Relaxed surfaces of Ti4SiC3 (R-3m)

Miller indices refer to the conventional cell with roughly a = 3.1 Å, c = 34.1 Å. A slab's termination, or an adsorbate's site, needn't be the most stable one. Unless it was free, the lattice is the bulk crystal's, which may come from another functional.

A (01-18) slab (15 C, 5 Si and 20 Ti atoms), relaxed in r2SCAN with the first 8 atoms held:
40
Lattice="3.0753 0 0 0 13.3955 0 0 0 24.4138" pbc="T T F"
Ti 0 0.242 11.866
C 1.538 12.253 12.047
Ti 0 10.652 12.093
Si 1.538 2.462 12.207
C 1.538 9.159 12.207
Ti 0 7.667 12.321
C 1.538 6.066 12.367
Ti 0 4.681 12.548
Ti 0 2.951 7.361
C 1.538 1.625 7.457
Ti 0 0.037 7.705
Si 1.538 5.151 7.72
C 1.538 11.966 7.66
C 1.538 8.89 7.819
Ti 0 10.489 7.881
Ti 0 7.543 8.026
Ti 1.538 1.686 9.644
Si 0 4.054 9.7
C 0 0.27 9.784
C 0 10.57 9.94
Ti 1.538 12.078 9.877
C 0 7.505 10.092
Ti 1.538 9.087 10.075
Ti 1.538 6.131 10.312
Ti 1.538 12.187 14.102
Ti 1.538 9.232 14.339
C 0 10.814 14.321
Ti 1.538 6.24 14.537
C 0 7.749 14.473
C 0 4.653 14.629
Si 0 0.869 14.714
Ti 1.538 3.237 14.77
Ti 0 10.776 16.388
Ti 0 7.83 16.533
C 1.538 9.429 16.595
Ti 0 4.886 16.709
Si 1.538 13.167 16.694
C 1.538 6.353 16.753
C 1.538 3.298 16.957
Ti 0 1.972 17.053

A (0 1 -1 11) slab (36 C, 12 Si and 48 Ti atoms), relaxed in r2SCAN with the first 34 atoms held:
96
Lattice="3.0753 0 0 0 29.9574 0 0 0 26.8168" pbc="T T F"
Si 0 9.445 11.389
Si 1.538 24.424 11.389
Ti 1.538 11.588 12.06
C 0 12.984 12.09
Ti 0 26.567 12.06
C 1.538 27.963 12.09
Ti 1.538 14.574 12.286
Ti 0 29.553 12.286
C 1.538 1.088 12.399
C 0 16.067 12.399
Ti 0 2.581 12.511
Ti 1.538 17.559 12.511
C 1.538 4.17 12.707
Ti 0 5.567 12.737
C 0 19.149 12.707
Ti 1.538 20.545 12.737
Si 1.538 7.709 13.408
Si 0 22.688 13.408
Ti 0 9.851 14.08
C 1.538 11.248 14.11
Ti 1.538 24.83 14.08
C 0 26.227 14.11
Ti 0 12.838 14.306
Ti 1.538 27.816 14.306
C 1.538 14.33 14.418
C 0 29.309 14.418
Ti 1.538 0.844 14.531
Ti 0 15.823 14.531
C 0 2.434 14.727
C 1.538 17.412 14.727
Ti 1.538 3.83 14.757
Ti 0 18.809 14.757
Si 0 5.973 15.428
Si 1.538 20.951 15.428
Si 0 12.783 7.458
C 1.538 1.494 8.025
Ti 1.538 15.104 8.025
C 0 16.475 8.03
Ti 0 0.19 8.064
Ti 0 3.123 8.329
C 1.538 4.59 8.325
Ti 1.538 18.056 8.321
C 0 19.563 8.323
Ti 0 6.063 8.599
C 1.538 7.688 8.641
Ti 1.538 21.021 8.59
C 0 22.664 8.651
Ti 0 9.032 8.839
Ti 1.538 24.015 8.848
Si 1.538 11.401 8.923
Si 0 26.291 9.089
Ti 1.538 28.293 10.039
C 0 29.72 10.049
Ti 0 13.355 10.054
C 1.538 14.752 10.065
Ti 1.538 1.347 10.29
Ti 0 16.323 10.275
C 0 2.835 10.372
C 1.538 17.81 10.369
Ti 1.538 4.342 10.533
Ti 0 19.308 10.529
C 0 5.907 10.683
C 1.538 20.878 10.679
Ti 1.538 7.32 10.765
Ti 0 22.288 10.757
Ti 1.538 8.109 16.06
C 0 9.519 16.138
Ti 0 23.076 16.052
C 1.538 24.49 16.134
Ti 1.538 11.089 16.288
Ti 0 26.055 16.284
C 0 12.587 16.448
C 1.538 27.562 16.445
Ti 1.538 14.073 16.542
Ti 0 29.05 16.527
C 1.538 0.677 16.768
Ti 0 2.104 16.777
C 0 15.645 16.752
Ti 1.538 17.042 16.762
Si 1.538 4.105 17.728
Si 0 18.996 17.894
Ti 0 6.381 17.968
Ti 1.538 21.365 17.978
C 1.538 7.733 18.166
Ti 0 9.376 18.227
C 0 22.708 18.176
Ti 1.538 24.334 18.218
C 1.538 10.833 18.494
Ti 0 12.341 18.496
C 0 25.807 18.491
Ti 1.538 27.274 18.488
Ti 1.538 0.249 18.753
C 1.538 13.922 18.787
Ti 0 15.293 18.792
C 0 28.903 18.792
Si 1.538 17.614 19.359

A (01-15) slab (30 C, 10 Si and 40 Ti atoms), relaxed in r2SCAN with the first 30 atoms held:
80
Lattice="3.0753 0 0 0 24.3886 0 0 0 27.103" pbc="T T F"
Ti 0 6.871 11.459
Ti 1.538 19.065 11.459
C 1.538 5.306 11.801
C 0 17.5 11.801
Ti 0 3.978 12.235
Ti 1.538 16.173 12.235
Si 1.538 1.735 12.311
Si 0 13.929 12.311
Ti 1.538 11.685 12.387
Ti 0 23.879 12.387
C 0 10.357 12.822
C 1.538 22.552 12.822
Ti 1.538 8.793 13.163
Ti 0 20.987 13.163
C 0 7.347 13.551
C 1.538 19.541 13.551
Ti 1.538 5.901 13.94
Ti 0 18.096 13.94
C 0 4.337 14.281
C 1.538 16.531 14.281
Ti 1.538 3.009 14.716
Ti 0 15.203 14.716
Si 0 0.765 14.792
Si 1.538 12.959 14.792
Ti 0 10.716 14.868
Ti 1.538 22.91 14.868
C 1.538 9.388 15.302
C 0 21.582 15.302
Ti 0 7.823 15.644
Ti 1.538 20.018 15.644
Ti 1.538 13.385 7.509
Ti 0 1.381 7.674
C 1.538 0.122 7.811
C 0 12.096 7.785
Si 0 15.484 7.783
Ti 1.538 10.638 8.343
Ti 0 22.947 8.351
C 0 9.213 8.578
C 1.538 21.518 8.558
Ti 1.538 7.821 9.064
Ti 0 20.104 9.051
C 0 6.282 9.298
C 1.538 18.57 9.292
Ti 1.538 4.981 9.718
Si 1.538 14.969 9.653
Ti 0 17.275 9.679
Si 0 2.765 9.772
Ti 0 12.667 9.914
Ti 1.538 0.498 9.985
C 1.538 11.292 10.34
C 0 23.511 10.358
Ti 0 9.765 10.726
Ti 1.538 21.99 10.726
C 1.538 8.298 11.073
C 0 20.514 11.072
C 1.538 6.396 16.03
C 0 18.569 16.031
Ti 0 4.929 16.377
Ti 1.538 17.093 16.377
C 0 15.572 16.745
C 1.538 3.402 16.763
Ti 1.538 14.196 17.118
Ti 0 2.027 17.189
Si 0 11.929 17.331
Ti 1.538 9.713 17.385
Ti 0 21.808 17.424
Si 1.538 24.114 17.45
C 0 8.412 17.805
C 1.538 20.513 17.811
Ti 1.538 6.873 18.039
Ti 0 18.978 18.052
C 0 5.481 18.525
C 1.538 17.565 18.545
Ti 1.538 4.056 18.76
Ti 0 16.136 18.752
C 0 2.598 19.318
C 1.538 14.572 19.292
Si 0 23.598 19.32
Ti 0 13.313 19.429
Ti 1.538 1.309 19.594
